Relaxed structures from a DFT study of the recoil ejection of NH4 from the surface of a rearranged form of amorphous Si3N4 with NH2 and NH, then modified (added HCl: 5.2 per nm²)

They can include metastable forms, forms that only their symmetry keeps from distorting, and reference structures, such as a clean host or a free molecule. Many lattices were held, and may come from another functional. Learned potentials proposed many of the starting structures, and made any amorphous part.

A slab (6 Cl, 34 H, 46 N and 31 Si atoms), relaxed in r2SCAN with the first 39 atoms held:
117
Lattice="10.7284 0 0 0.5929 10.8538 0 0 0 26.3" pbc="T T F"
H 2.188 4.547 2
H 5.754 2.33 2.18
H 10.494 4.261 2.169
H 3.997 7.335 2.398
H 6.981 8.052 2.418
H 3.483 2.948 2.589
H 6.258 10.457 2.727
H 5.228 4.859 2.786
Si 1.007 4.577 2.898
H 1.956 8.568 3.009
H 10.335 1.802 3.178
N 3.734 6.919 3.282
Si 5.192 1.868 3.478
N 3.711 2.662 3.536
N 8.811 6.255 3.483
H 2.967 10.382 3.474
N 5.474 0.144 3.553
H 8.732 0.884 3.606
H 11.187 8.916 3.608
N 0.959 6.191 3.706
Si 7.428 7.49 3.714
N 8.138 0.096 3.828
Si 4.791 5.75 3.882
Si 2.231 7.385 3.867
N 10.335 8.554 4.019
N 1.193 3.546 4.276
Si 10.277 6.88 4.401
N 3.258 10.443 4.433
Si 10.619 2.415 4.501
N 6.178 6.616 4.522
Si 6.697 0.455 4.707
N 6.376 2.136 4.839
Si 2.889 3.427 4.774
Si 9.291 9.658 4.783
Si 8.696 4.95 4.914
N 7.897 8.588 4.904
N 9.094 3.269 4.985
N 3.942 4.813 5.137
N 2.371 7.853 5.543
N 0.405 1.171 5.45
Si 2.071 0.787 5.518
Si 3.303 9.308 5.745
Si 7.575 2.957 5.784
N 9.864 5.913 5.782
N 7.28 4.688 5.928
N 3.014 2.159 5.958
Si 6.452 6.188 6.205
Si 6.712 8.973 6.168
N 4.933 8.925 6.29
N 7.224 10.635 6.344
N 9.861 10.215 6.462
N 2.358 10.406 6.736
Si 0.09 0.107 6.785
Si 3.999 5.005 6.854
N 8.282 2.019 7.071
N 7.165 7.556 7.121
N 5.019 6.302 7.199
Si 1.945 7.003 7.162
Si 7.998 0.314 7.303
N 2.382 5.284 7.358
Si 10.1 5.555 7.421
H 5.351 0.613 7.535
N 4.659 3.601 7.546
Si 3.672 2.212 7.569
Si 4.654 7.946 7.726
N 10.703 3.947 7.79
N 11.085 6.924 7.9
N 4.526 0.845 8.097
Si 9.684 2.524 8.097
N 10.701 1.091 8.208
N 2.969 7.95 8.184
H 5.239 3.722 8.376
Si 1.597 4.087 8.415
N 8.692 5.651 8.381
N 2.328 2.505 8.598
Si 7.803 7.074 8.629
H 8.446 4.813 8.912
N 7.679 0.314 8.997
N 5.307 8.979 8.976
Si 10.481 7.806 9.247
Si 1.382 1.202 9.266
N 8.829 8.253 9.299
Si 4.737 10.591 9.312
H 8.178 10.252 9.431
Si 2.457 9.03 9.456
N 0.76 9.136 9.462
N 3.019 10.642 9.47
N 8.879 2.828 9.555
H 5.571 8.532 9.851
N 1.64 4.756 10.033
H 11.093 9.913 9.99
Si 7.799 1.63 10.129
Cl 6.496 6.43 10.136
H 9.312 3.357 10.321
H 2.591 5.019 10.295
H 8.617 8.477 10.297
Cl 6.085 2.823 10.427
H 0.751 6.032 10.526
H 1.326 4.048 10.707
N 10.702 6.76 10.72
N 0.774 1.651 10.793
H 9.906 6.166 11.008
H 10.534 1.485 11.062
Cl 3.04 8.094 11.241
Cl 5.506 10.823 11.214
H 10.916 7.33 11.544
N 8.36 1.032 11.607
H 1.382 1.556 11.599
H 8.116 0.106 11.958
H 8.443 1.708 12.362
Cl 9.486 4.316 12.386
Cl 8.769 8.738 12.449
H 6.487 6.079 12.908
H 8.085 5.468 13.013
H 7.797 7.167 13.045
N 7.394 6.223 13.346
H 7.305 6.19 14.359
